Relaxed crystal structures

ZnAlPO (P4/nmm), relaxed in r2SCAN+rVV10:
{"group": "P4/nmm", "origin": 2, "cell": {"a": 3.737, "c": 8.645}, "sites": [["Zn", "2a", 0.75, 0.25, 0], ["Al", "2c", 0.25, 0.25, 0.4247], ["P", "2c", 0.25, 0.25, 0.164], ["O", "2b", 0.75, 0.25, 0.5]]}

ZnAlPO (Pca21), relaxed in r2SCAN+rVV10:
{"group": "Pca2_1", "cell": {"a": 5.79, "b": 8.524, "c": 5.197}, "sites": [["Zn", "4a", 0.251, 0.5171, 0.49], ["Al", "4a", 0.4013, 0.0832, 0.307], ["P", "4a", 0.4824, 0.3408, 0.2422], ["O", "4a", 0.3678, 0.0264, 0.6452]]}

ZnAlPO (Pca21), relaxed in r2SCAN+rVV10:
{"group": "Pca2_1", "cell": {"a": 5.661, "b": 8.931, "c": 4.834}, "sites": [["Zn", "4a", 0.4279, 0.3917, 0.73], ["Al", "4a", 0.4129, 0.0905, 0.2805], ["P", "4a", 0.4913, 0.3376, 0.2246], ["O", "4a", 0.366, 0.0295, 0.6295]]}

ZnAlPO (P2), relaxed in r2SCAN+rVV10:
{"group": "P2", "cell": {"a": 16.96, "b": 5.7, "c": 5.041, "beta": 100.87}, "sites": [["Al", "1a", 0, 0.135, 0], ["Al", "1b", 0, 0.8855, 0.5], ["O", "2e", 0.057, 0.1415, 0.3558], ["O", "2e", 0.0565, 0.8974, 0.8561], ["O", "2e", 0.0708, 0.6407, 0.39], ["O", "2e", 0.086, 0.3842, 0.9123], ["Al", "2e", 0.1022, 0.6758, 0.0715], ["Al", "2e", 0.101, 0.3719, 0.5642], ["P", "2e", 0.2343, 0.8137, 0.1083], ["P", "2e", 0.24, 0.3332, 0.5736], ["Zn", "2e", 0.1982, 0.1998, 0.1319], ["Zn", "2e", 0.341, 0.1195, 0.851], ["Zn", "2e", 0.3439, 0.6007, 0.3484], ["Zn", "2e", 0.2706, 0.7131, 0.713], ["P", "2e", 0.4171, 0.3222, 0.1931], ["P", "2e", 0.4162, 0.8238, 0.6977], ["Al", "1d", 0.5, 0.0791, 0.5], ["Al", "1c", 0.5, 0.5723, 0]]}

ZnAlPO (P2), no spin, relaxed in r2SCAN+rVV10:
{"group": "P2", "cell": {"a": 16.737, "b": 5.601, "c": 5.227, "beta": 98.48}, "sites": [["Al", "1a", 0, 0.135, 0], ["Al", "1b", 0, 0.8746, 0.5], ["O", "2e", 0.0574, 0.1246, 0.353], ["O", "2e", 0.0567, 0.8842, 0.8521], ["O", "2e", 0.0747, 0.6251, 0.3913], ["O", "2e", 0.0734, 0.3837, 0.8907], ["Al", "2e", 0.0949, 0.6574, 0.0646], ["Al", "2e", 0.0952, 0.3511, 0.5663], ["P", "2e", 0.2388, 0.743, 0.1141], ["P", "2e", 0.2387, 0.2581, 0.6376], ["Zn", "2e", 0.3054, 0.0006, 0.4074], ["Al", "2e", 0.3241, 0.0009, 0.9165], ["Zn", "2e", 0.3284, 0.5011, 0.4182], ["Zn", "2e", 0.3225, 0.5001, 0.9154], ["P", "2e", 0.413, 0.2402, 0.2086], ["P", "2e", 0.413, 0.7609, 0.7096], ["Zn", "1d", 0.5, 0.0004, 0.5], ["Zn", "1c", 0.5, 0.5004, 0]]}

ZnAlPO (P1), relaxed in r2SCAN+rVV10:
{"group": "P1", "cell": {"a": 5.662, "b": 5.623, "c": 38.186, "alpha": 89.99, "beta": 92.09, "gamma": 90.32}, "sites": [["O", "1a", 0.987, 0.52, 0.9474], ["O", "1a", 0.4913, 0.5054, 0.9463], ["O", "1a", 0.988, 0.9618, 0.9468], ["O", "1a", 0.4936, 0.9476, 0.9484], ["Al", "1a", 0.2412, 0.7341, 0.9515], ["Al", "1a", 0.7417, 0.7334, 0.9546], ["Al", "1a", 0.9953, 0.2427, 0.9698], ["Al", "1a", 0.4961, 0.2269, 0.97], ["O", "1a", 0.2518, 0.2373, 0.9963], ["O", "1a", 0.7527, 0.2386, 0.9965], ["O", "1a", 0.2529, 0.7297, 0.0002], ["O", "1a", 0.7529, 0.7278, 0.0016], ["Al", "1a", 0.0121, 0.7346, 0.0276], ["Al", "1a", 0.5069, 0.7342, 0.0278], ["Al", "1a", 0.2642, 0.2219, 0.0467], ["Al", "1a", 0.7647, 0.2256, 0.046], ["O", "1a", 0.0137, 0.0114, 0.0479], ["O", "1a", 0.5145, 0.012, 0.0479], ["O", "1a", 0.0195, 0.4599, 0.0504], ["O", "1a", 0.5124, 0.4583, 0.0504], ["O", "1a", 0.2754, 0.2509, 0.0981], ["O", "1a", 0.7782, 0.2562, 0.0965], ["O", "1a", 0.282, 0.7042, 0.1009], ["O", "1a", 0.7763, 0.6973, 0.0985], ["Al", "1a", 0.0305, 0.4934, 0.1026], ["Al", "1a", 0.5271, 0.4859, 0.1027], ["Al", "1a", 0.2854, -0.0221, 0.1245], ["Al", "1a", 0.7834, -0.0232, 0.1185], ["O", "1a", 0.0275, 0.9893, 0.1471], ["O", "1a", 0.5542, -0.0218, 0.1473], ["O", "1a", 0.0404, 0.5053, 0.1524], ["O", "1a", 0.539, 0.447, 0.1521], ["Al", "1a", 0.2972, 0.4765, 0.181], ["Al", "1a", 0.7962, 0.4766, 0.1798], ["P", "1a", 0.0585, 0.2466, 0.2206], ["P", "1a", 0.556, 0.7077, 0.2204], ["Al", "1a", 0.3158, -0.0227, 0.2581], ["Zn", "1a", 0.7999, -0.0219, 0.1905], ["Zn", "1a", 0.8164, 0.4772, 0.2593], ["P", "1a", 0.5714, 0.2213, 0.2912], ["P", "1a", 0.0772, 0.7328, 0.2912], ["Zn", "1a", 0.8328, -0.0229, 0.3258], ["Zn", "1a", 0.834, 0.4767, 0.3308], ["Zn", "1a", 0.3328, 0.4769, 0.3257], ["P", "1a", 0.0866, 0.2265, 0.3642], ["P", "1a", 0.5981, 0.7275, 0.3641], ["Zn", "1a", 0.351, -0.023, 0.3996], ["Zn", "1a", 0.8519, 0.4772, 0.403], ["Zn", "1a", 0.3511, 0.4772, 0.3999], ["P", "1a", 0.6033, 0.227, 0.437], ["P", "1a", 0.1171, 0.727, 0.437], ["Zn", "1a", 0.3695, -0.0228, 0.4748], ["Zn", "1a", 0.8689, -0.0228, 0.4725], ["Zn", "1a", 0.3696, 0.477, 0.4755], ["P", "1a", 0.1228, 0.2234, 0.51], ["P", "1a", 0.6333, 0.7307, 0.5099], ["Zn", "1a", 0.3873, -0.0232, 0.5475], ["Zn", "1a", 0.8878, -0.0231, 0.5494], ["Zn", "1a", 0.8869, 0.4772, 0.5459], ["P", "1a", 0.6412, 0.2307, 0.5831], ["P", "1a", 0.1508, 0.7235, 0.5832], ["Zn", "1a", 0.9058, -0.0226, 0.6223], ["Zn", "1a", 0.9045, 0.4768, 0.6177], ["Zn", "1a", 0.4061, 0.477, 0.623], ["P", "1a", 0.1605, 0.2307, 0.6569], ["P", "1a", 0.6684, 0.724, 0.6569], ["Al", "1a", 0.4225, -0.0234, 0.6916], ["Al", "1a", 0.9236, 0.4778, 0.6938], ["P", "1a", 0.6794, 0.2249, 0.7264], ["P", "1a", 0.1833, 0.7295, 0.7268], ["Al", "1a", 0.9393, -0.0215, 0.7617], ["Al", "1a", 0.4405, 0.4757, 0.7617], ["P", "1a", 0.198, 0.2277, 0.7961], ["P", "1a", 0.6988, 0.7264, 0.7957], ["Al", "1a", 0.4562, -0.0255, 0.8287], ["Zn", "1a", 0.9582, 0.4813, 0.8291], ["P", "1a", 0.2192, 0.7308, 0.8666], ["P", "1a", 0.7123, 0.2262, 0.8634], ["Zn", "1a", 0.9742, -0.009, 0.8885], ["Zn", "1a", 0.4693, 0.4664, 0.889]]}

ZnAlPO (P1), relaxed in r2SCAN+rVV10:
{"group": "P1", "cell": {"a": 5.681, "b": 5.571, "c": 38.692, "alpha": 89.94, "beta": 93.56, "gamma": 89.85}, "sites": [["O", "1a", 0.987, 0.52, 0.9474], ["O", "1a", 0.4928, 0.5067, 0.9467], ["O", "1a", 0.9866, 0.9639, 0.9472], ["O", "1a", 0.493, 0.9507, 0.9487], ["Al", "1a", 0.241, 0.7356, 0.9502], ["Al", "1a", 0.7429, 0.7353, 0.9542], ["Al", "1a", 0.9984, 0.2438, 0.9699], ["Al", "1a", 0.5008, 0.2294, 0.9703], ["O", "1a", 0.26, 0.2405, 0.9963], ["O", "1a", 0.7615, 0.2401, 0.9968], ["O", "1a", 0.2607, 0.7292, 0.9992], ["O", "1a", 0.7629, 0.7289, 0.0009], ["Al", "1a", 0.0261, 0.7349, 0.0262], ["Al", "1a", 0.5194, 0.7353, 0.0259], ["Al", "1a", 0.2814, 0.2235, 0.0452], ["Al", "1a", 0.7817, 0.221, 0.0457], ["O", "1a", 0.0345, 0.0113, 0.0471], ["O", "1a", 0.5308, 0.0117, 0.0467], ["O", "1a", 0.0337, 0.4621, 0.0504], ["O", "1a", 0.5312, 0.4633, 0.0501], ["O", "1a", 0.3035, 0.2577, 0.0967], ["O", "1a", 0.7934, 0.245, 0.0955], ["O", "1a", 0.305, 0.7167, 0.0982], ["O", "1a", 0.8085, 0.7045, 0.0994], ["Al", "1a", 0.0654, 0.502, 0.1011], ["Al", "1a", 0.5629, 0.4874, 0.1008], ["Al", "1a", 0.2688, 0.993, 0.1216], ["Al", "1a", 0.7666, 0.9716, 0.1216], ["O", "1a", 0.0217, 0.0491, 0.1469], ["O", "1a", 0.5235, 0.9251, 0.148], ["O", "1a", 0.1402, 0.5173, 0.1508], ["O", "1a", 0.6384, 0.4418, 0.1503], ["Al", "1a", 0.4277, 0.6318, 0.1695], ["Al", "1a", 0.9269, 0.3323, 0.1698], ["P", "1a", 0.9275, 0.2425, 0.2268], ["P", "1a", 0.4233, 0.7228, 0.2265], ["Zn", "1a", 0.1935, 0.9856, 0.263], ["Zn", "1a", 0.6953, 0.4845, 0.265], ["Zn", "1a", 0.6891, 0.9797, 0.2555], ["Zn", "1a", 0.1931, 0.4811, 0.2602], ["P", "1a", 0.4643, 0.2247, 0.2983], ["P", "1a", 0.9589, 0.7413, 0.2983], ["Zn", "1a", 0.7264, 0.9817, 0.3351], ["Zn", "1a", 0.2257, 0.4816, 0.3338], ["P", "1a", 0.9916, 0.2342, 0.3693], ["P", "1a", 0.4896, 0.7291, 0.3693], ["Zn", "1a", 0.2541, 0.9815, 0.4006], ["Zn", "1a", 0.7541, 0.4816, 0.4011], ["Zn", "1a", 0.7596, 0.9814, 0.4135], ["Zn", "1a", 0.2595, 0.4813, 0.4135], ["P", "1a", 0.5222, 0.2307, 0.4447], ["P", "1a", 0.0231, 0.7313, 0.4448], ["Zn", "1a", 0.2876, 0.9808, 0.4802], ["Zn", "1a", 0.7876, 0.4807, 0.4801], ["P", "1a", 0.051, 0.2294, 0.5153], ["P", "1a", 0.5537, 0.7313, 0.5153], ["Zn", "1a", 0.321, 0.9801, 0.5592], ["Zn", "1a", 0.8212, 0.4803, 0.5594], ["Zn", "1a", 0.8158, 0.9801, 0.5471], ["Zn", "1a", 0.3156, 0.4802, 0.5466], ["P", "1a", 0.5801, 0.2337, 0.5905], ["P", "1a", 0.0886, 0.726, 0.5906], ["Zn", "1a", 0.8503, 0.9798, 0.6289], ["Al", "1a", 0.3504, 0.4791, 0.6283], ["P", "1a", 0.1146, 0.2292, 0.6602], ["P", "1a", 0.6127, 0.7292, 0.6601], ["Al", "1a", 0.378, 0.9782, 0.6948], ["Al", "1a", 0.8785, 0.4796, 0.6945], ["P", "1a", 0.6445, 0.2285, 0.7286], ["P", "1a", 0.1408, 0.7286, 0.729], ["Al", "1a", 0.9064, 0.9799, 0.7635], ["Al", "1a", 0.4079, 0.4763, 0.7632], ["P", "1a", 0.1723, 0.228, 0.7977], ["P", "1a", 0.6709, 0.7274, 0.7972], ["Al", "1a", 0.4347, 0.9742, 0.8299], ["Zn", "1a", 0.9382, 0.4831, 0.83], ["P", "1a", 0.2055, 0.7313, 0.8684], ["P", "1a", 0.6971, 0.2275, 0.8637], ["Zn", "1a", 0.962, 0.9937, 0.8888], ["Zn", "1a", 0.459, 0.4633, 0.8897]]}

ZnAlPO (P1), relaxed in r2SCAN+rVV10:
{"group": "P1", "cell": {"a": 5.637, "b": 5.547, "c": 31.277, "alpha": 92.51, "beta": 91.1, "gamma": 89.47}, "sites": [["O", "1a", 0.127, 0.905, 0.0292], ["O", "1a", 0.6191, 0.892, 0.0282], ["O", "1a", 0.1264, 0.3655, 0.0319], ["O", "1a", 0.6308, 0.3552, 0.0337], ["Al", "1a", 0.8863, 0.1517, 0.0352], ["Al", "1a", 0.3845, 0.1398, 0.0342], ["Al", "1a", 0.0834, 0.6497, 0.0606], ["Al", "1a", 0.5818, 0.6296, 0.0611], ["O", "1a", 0.8301, 0.7134, 0.0925], ["O", "1a", 0.3302, 0.5905, 0.0937], ["O", "1a", 0.9476, 0.182, 0.0969], ["O", "1a", 0.4457, 0.1051, 0.096], ["Al", "1a", 0.2289, 0.3031, 0.1199], ["Al", "1a", 0.7287, 0.0037, 0.1205], ["P", "1a", 0.7129, 0.9328, 0.1911], ["P", "1a", 0.2095, 0.4108, 0.1906], ["Zn", "1a", 0.9686, 0.6859, 0.2357], ["Zn", "1a", 0.4696, 0.186, 0.2389], ["Zn", "1a", 0.4659, 0.6782, 0.2264], ["Zn", "1a", 0.969, 0.1811, 0.2325], ["P", "1a", 0.2286, 0.9351, 0.2799], ["P", "1a", 0.7239, 0.4542, 0.2799], ["Zn", "1a", 0.4805, 0.7053, 0.3257], ["Zn", "1a", 0.9799, 0.2046, 0.3238], ["P", "1a", 0.7349, 0.9701, 0.3682], ["P", "1a", 0.2346, 0.4611, 0.3682], ["Zn", "1a", 0.9898, 0.726, 0.4071], ["Zn", "1a", 0.4898, 0.2267, 0.4086], ["Zn", "1a", 0.4913, 0.7301, 0.4221], ["Zn", "1a", 0.9913, 0.23, 0.4226], ["P", "1a", 0.2407, 0.984, 0.4619], ["P", "1a", 0.7481, 0.4935, 0.4619], ["Al", "1a", -0.0006, 0.7503, 0.5083], ["Zn", "1a", 0.4996, 0.2505, 0.5091], ["P", "1a", 0.7549, 0.0097, 0.5485], ["P", "1a", 0.2519, 0.5102, 0.5485], ["Al", "1a", 0.5079, 0.7703, 0.5908], ["Al", "1a", 0.0078, 0.2706, 0.5912], ["P", "1a", 0.2639, 0.0307, 0.6339], ["P", "1a", 0.7608, 0.5313, 0.634], ["Zn", "1a", 0.0164, 0.791, 0.6728], ["Al", "1a", 0.5161, 0.2907, 0.6734], ["P", "1a", 0.764, 0.0641, 0.7213], ["P", "1a", 0.2773, 0.5398, 0.7213], ["Zn", "1a", 0.0272, 0.8146, 0.7666], ["Zn", "1a", 0.5305, 0.3184, 0.7754], ["Zn", "1a", 0.5273, 0.8106, 0.7625], ["Zn", "1a", 0.028, 0.3107, 0.7652], ["P", "1a", 0.2801, 0.0611, 0.8095], ["P", "1a", 0.7901, 0.5876, 0.8101], ["Al", "1a", 0.7685, 0.6949, 0.8808], ["Al", "1a", 0.2672, 0.9928, 0.8802], ["O", "1a", 0.1667, 0.2838, 0.9082], ["O", "1a", 0.6669, 0.4073, 0.9069], ["O", "1a", 0.0491, 0.8151, 0.904], ["O", "1a", 0.551, 0.8924, 0.9046], ["Al", "1a", 0.9135, 0.3477, 0.9401], ["Al", "1a", 0.4151, 0.3677, 0.9396], ["Al", "1a", 0.1103, 0.8455, 0.9656], ["Al", "1a", 0.6123, 0.8576, 0.9665], ["O", "1a", 0.8697, 0.0924, 0.9715], ["O", "1a", 0.3776, 0.1055, 0.9725], ["O", "1a", 0.8703, 0.6316, 0.9689], ["O", "1a", 0.366, 0.6421, 0.967]]}

ZnAlPO (P1), no spin, relaxed in r2SCAN+rVV10:
{"group": "P1", "cell": {"a": 5.7, "b": 5.587, "c": 23.751, "alpha": 89.9, "beta": 89.93, "gamma": 90.21}, "sites": [["O", "1a", 0, 0.522, 0.9155], ["O", "1a", 0.4954, 0.5346, 0.9174], ["O", "1a", 0.0006, 0.9619, 0.9173], ["O", "1a", 0.4962, 0.9745, 0.9155], ["Al", "1a", 0.7479, 0.7483, 0.9218], ["Al", "1a", 0.2481, 0.7483, 0.9278], ["Al", "1a", -0.0037, 0.2412, 0.9514], ["Al", "1a", 0.4995, 0.2547, 0.9514], ["O", "1a", 0.2476, 0.2479, 0.9933], ["O", "1a", 0.7478, 0.2479, 0.9948], ["O", "1a", 0.2473, 0.7472, 0.0041], ["O", "1a", 0.7478, 0.7472, 0.0023], ["Al", "1a", -0.0045, 0.7404, 0.0459], ["Al", "1a", 0.4992, 0.7537, 0.0457], ["Al", "1a", 0.7471, 0.2464, 0.075], ["Al", "1a", 0.2473, 0.2466, 0.0695], ["O", "1a", -0.0004, 0.4606, 0.0802], ["O", "1a", 0.4957, 0.4731, 0.0818], ["O", "1a", -0.0013, 0.021, 0.0817], ["O", "1a", 0.4949, 0.0334, 0.0796], ["Zn", "1a", -0.0006, 0.9905, 0.1777], ["Zn", "1a", 0.5034, 0.5145, 0.1765], ["P", "1a", 0.7488, 0.251, 0.2109], ["P", "1a", 0.2535, 0.753, 0.2167], ["Al", "1a", 0.5016, 0.0057, 0.2724], ["Zn", "1a", -0.0009, 0.4991, 0.2732], ["P", "1a", 0.2524, 0.2518, 0.3252], ["P", "1a", 0.7496, 0.7542, 0.3247], ["Al", "1a", 0.0016, 0.0012, 0.3806], ["Al", "1a", 0.4998, 0.5038, 0.3807], ["P", "1a", 0.7521, 0.2535, 0.4359], ["P", "1a", 0.2488, 0.7507, 0.4365], ["Zn", "1a", 0.5012, 0.0016, 0.4868], ["Al", "1a", -0.0007, 0.5017, 0.4884], ["P", "1a", 0.2456, 0.2541, 0.5485], ["P", "1a", 0.7537, 0.747, 0.5495], ["Zn", "1a", -0.0002, 0.0015, 0.6004], ["Zn", "1a", 0.4975, 0.5007, 0.6001], ["Zn", "1a", 0.4967, 0.0042, 0.6192], ["Zn", "1a", 0.0009, 0.4979, 0.6201], ["P", "1a", 0.7479, 0.2489, 0.6711], ["P", "1a", 0.2505, 0.7511, 0.6705], ["Zn", "1a", -0.0054, -0.0074, 0.7289], ["Zn", "1a", 0.5025, 0.5066, 0.7289], ["P", "1a", 0.7492, 0.7481, 0.7877], ["P", "1a", 0.2475, 0.2498, 0.7793], ["Zn", "1a", 0.4984, 0.0123, 0.8197], ["Zn", "1a", -0.0019, 0.4846, 0.8209]]}

ZnAlPO (P1), relaxed in r2SCAN+rVV10:
{"group": "P1", "cell": {"a": 5.687, "b": 5.559, "c": 35.881, "alpha": 87.98, "beta": 89.14, "gamma": 90.08}, "sites": [["O", "1a", 0, 0.538, 0.9436], ["O", "1a", 0.5064, 0.5377, 0.943], ["O", "1a", 0.0002, 0.9807, 0.9446], ["O", "1a", 0.5071, 0.9811, 0.9439], ["Al", "1a", 0.2538, 0.7583, 0.9468], ["Al", "1a", 0.752, 0.7573, 0.9502], ["Al", "1a", 0.0006, 0.2557, 0.9679], ["Al", "1a", 0.5018, 0.2552, 0.9673], ["O", "1a", 0.2498, 0.2515, 0.9967], ["O", "1a", 0.7471, 0.2521, 0.9969], ["O", "1a", 0.2508, 0.7417, -0.0003], ["O", "1a", 0.7455, 0.7407, 0.0009], ["Al", "1a", -0.0024, 0.7449, 0.0268], ["Al", "1a", 0.4934, 0.7389, 0.0284], ["Al", "1a", 0.2454, 0.2188, 0.0489], ["Al", "1a", 0.7419, 0.222, 0.0488], ["O", "1a", -0.0083, 0.0112, 0.051], ["O", "1a", 0.4947, 0.0085, 0.0519], ["O", "1a", -0.0082, 0.4658, 0.0534], ["O", "1a", 0.4947, 0.463, 0.0555], ["O", "1a", 0.2334, 0.2423, 0.1038], ["O", "1a", 0.7447, 0.2441, 0.1056], ["O", "1a", 0.2326, 0.7036, 0.1072], ["O", "1a", 0.7429, 0.6819, 0.1127], ["Al", "1a", -0.008, 0.4843, 0.1046], ["Al", "1a", 0.4817, 0.4795, 0.1106], ["Al", "1a", 0.2436, 0.9676, 0.134], ["Al", "1a", 0.7419, 0.9647, 0.1335], ["O", "1a", -0.0134, 0.9752, 0.1617], ["O", "1a", 0.4941, 0.9834, 0.1602], ["P", "1a", 0.3399, 0.4768, 0.1787], ["Zn", "1a", 0.5122, 0.1736, 0.213], ["Zn", "1a", 1.1308, 0.66, 0.2249], ["Zn", "1a", 1.0214, 0.2453, 0.1949], ["P", "1a", 0.3406, 0.9212, 0.2574], ["P", "1a", 0.837, 0.3902, 0.2503], ["Al", "1a", 0.0776, 0.15, 0.2916], ["Al", "1a", 0.5826, 0.6402, 0.2885], ["P", "1a", 0.3313, 0.3897, 0.3279], ["P", "1a", 0.8276, 0.8787, 0.3272], ["Al", "1a", 0.5742, 0.1232, 0.3609], ["Zn", "1a", 0.0806, 0.633, 0.3613], ["P", "1a", 0.3276, 0.8725, 0.4031], ["P", "1a", 0.819, 0.361, 0.4021], ["Zn", "1a", 0.0721, 0.1145, 0.436], ["Zn", "1a", 0.5744, 0.611, 0.4356], ["Zn", "1a", 0.5705, 0.1104, 0.4496], ["Zn", "1a", 0.0709, 0.6102, 0.449], ["P", "1a", 0.3138, 0.3511, 0.4838], ["P", "1a", 0.8153, 0.8483, 0.4837], ["Zn", "1a", 0.0623, 0.0903, 0.5208], ["Zn", "1a", 0.562, 0.5912, 0.5209], ["P", "1a", 0.307, 0.8309, 0.5598], ["P", "1a", 0.8076, 0.3315, 0.5598], ["Zn", "1a", 0.5554, 0.0724, 0.5933], ["Zn", "1a", 0.0559, 0.572, 0.5931], ["Zn", "1a", 0.0551, 0.0693, 0.6064], ["Zn", "1a", 0.5548, 0.5706, 0.6065], ["P", "1a", 0.3038, 0.3097, 0.641], ["P", "1a", 0.7969, 0.8178, 0.6411], ["Al", "1a", 0.546, 0.0548, 0.6808], ["Zn", "1a", 0.0462, 0.5528, 0.681], ["P", "1a", 0.2942, 0.795, 0.7154], ["P", "1a", 0.7901, 0.2982, 0.7161], ["Al", "1a", 0.0392, 0.037, 0.7512], ["Al", "1a", 0.5386, 0.5414, 0.7528], ["P", "1a", 0.2966, 0.2615, 0.7898], ["P", "1a", 0.8055, 0.7663, 0.7909], ["Zn", "1a", 0.5006, -0.0491, 0.8239], ["Zn", "1a", 0.1039, 0.5521, 0.8246], ["Zn", "1a", 0.0171, 0.0419, 0.8364], ["P", "1a", 0.2528, 0.79, 0.8697]]}

ZnAlPO (P1), relaxed in r2SCAN+rVV10:
{"group": "P1", "cell": {"a": 5.655, "b": 5.231, "c": 35.137, "alpha": 89.98, "beta": 90.01, "gamma": 90.11}, "sites": [["Al", "1a", 0.901, 0.307, 0.019], ["Al", "1a", 0.5993, 0.8071, 0.0189], ["Al", "1a", 0.0993, 0.8072, 0.9788], ["Al", "1a", 0.4009, 0.3071, 0.9786], ["O", "1a", 0.8681, 0.6409, 0.0047], ["O", "1a", 0.6323, 0.1409, 0.0045], ["O", "1a", 0.1323, 0.1409, 0.9932], ["O", "1a", 0.3682, 0.6408, 0.993], ["O", "1a", 0.9506, 0.272, 0.0658], ["O", "1a", 0.5472, 0.7734, 0.0657], ["O", "1a", 0.4498, 0.2722, 0.9317], ["O", "1a", 0.0476, 0.7734, 0.932], ["Al", "1a", 0.5977, 0.8118, 0.1124], ["Al", "1a", 0.9011, 0.3118, 0.1126], ["O", "1a", 0.6306, 0.1463, 0.1264], ["O", "1a", 0.8679, 0.6467, 0.1262], ["O", "1a", 0.3664, 0.6463, 0.1389], ["O", "1a", 0.1321, 0.1463, 0.1391], ["Al", "1a", 0.403, 0.3117, 0.1534], ["Al", "1a", 0.0962, 0.8111, 0.1534], ["Al", "1a", 0.3996, 0.3109, 0.885], ["Al", "1a", 0.0971, 0.8113, 0.8853], ["O", "1a", 0.3667, 0.646, 0.8713], ["O", "1a", 0.1291, 0.1456, 0.8711], ["O", "1a", 0.6304, 0.145, 0.8585], ["O", "1a", 0.8654, 0.6453, 0.859], ["Al", "1a", 0.5959, 0.8095, 0.8443], ["Al", "1a", 0.9009, 0.3116, 0.8443], ["P", "1a", 0.4917, 0.2574, 0.2159], ["P", "1a", 0.0076, 0.7477, 0.2157], ["Zn", "1a", 0.2431, 0.0106, 0.2585], ["Zn", "1a", 0.7432, 0.5114, 0.2577], ["Zn", "1a", 0.7561, 0.0102, 0.2492], ["Zn", "1a", 0.2555, 0.5103, 0.2548], ["P", "1a", 0.5057, 0.7746, 0.2973], ["P", "1a", -0.0085, 0.264, 0.2973], ["Zn", "1a", 0.7511, 0.0167, 0.3391], ["Zn", "1a", 0.2517, 0.5165, 0.3371], ["P", "1a", 0.4993, 0.2696, 0.3783], ["P", "1a", 0.0018, 0.7625, 0.3781], ["Zn", "1a", 0.2509, 0.0152, 0.4145], ["Zn", "1a", 0.7513, 0.5154, 0.415], ["Zn", "1a", 0.7513, 0.0153, 0.4269], ["Zn", "1a", 0.2517, 0.5152, 0.4269], ["P", "1a", 0.4968, 0.7703, 0.4634], ["P", "1a", 0.0041, 0.2626, 0.4634], ["Al", "1a", 0.2505, 0.0163, 0.506], ["Zn", "1a", 0.7505, 0.5161, 0.5061], ["P", "1a", 0.5004, 0.2671, 0.5427], ["P", "1a", 0.0006, 0.7653, 0.5426], ["Al", "1a", 0.7504, 0.0158, 0.5817], ["Al", "1a", 0.2505, 0.516, 0.5819], ["P", "1a", 0.5026, 0.7641, 0.621], ["P", "1a", -0.0015, 0.2673, 0.6209], ["Al", "1a", 0.2509, 0.0163, 0.6569], ["Zn", "1a", 0.7516, 0.5162, 0.6579], ["P", "1a", 0.4865, 0.26, 0.7008], ["P", "1a", 0.0108, 0.7768, 0.7008], ["Zn", "1a", 0.2564, 0.0083, 0.7496], ["Zn", "1a", 0.7566, 0.5087, 0.7412], ["Zn", "1a", 0.7432, 0.0092, 0.7392], ["Zn", "1a", 0.2435, 0.5101, 0.7408], ["P", "1a", 0.5123, 0.7427, 0.7819], ["P", "1a", 0.9885, 0.2585, 0.7817]]}

ZnAlPO (C2/c), relaxed in r2SCAN+rVV10:
{"group": "C2/c", "cell": {"a": 19.227, "b": 7.801, "c": 7.216, "beta": 104.73}, "sites": [["Zn", "8f", 0.0536, 0.1276, 0.1471], ["Zn", "8f", 0.0678, 0.3748, 0.6552], ["Al", "8f", 0.1977, 0.2872, 0.0796], ["Al", "8f", 0.2035, 0.1205, 0.4959], ["P", "8f", 0.0818, 0.3759, 0.9896], ["P", "8f", 0.0845, 0.1228, 0.4983], ["O", "8f", 0.231, 0.0949, 0.985], ["O", "8f", 0.2309, 0.2591, 0.3277]]}
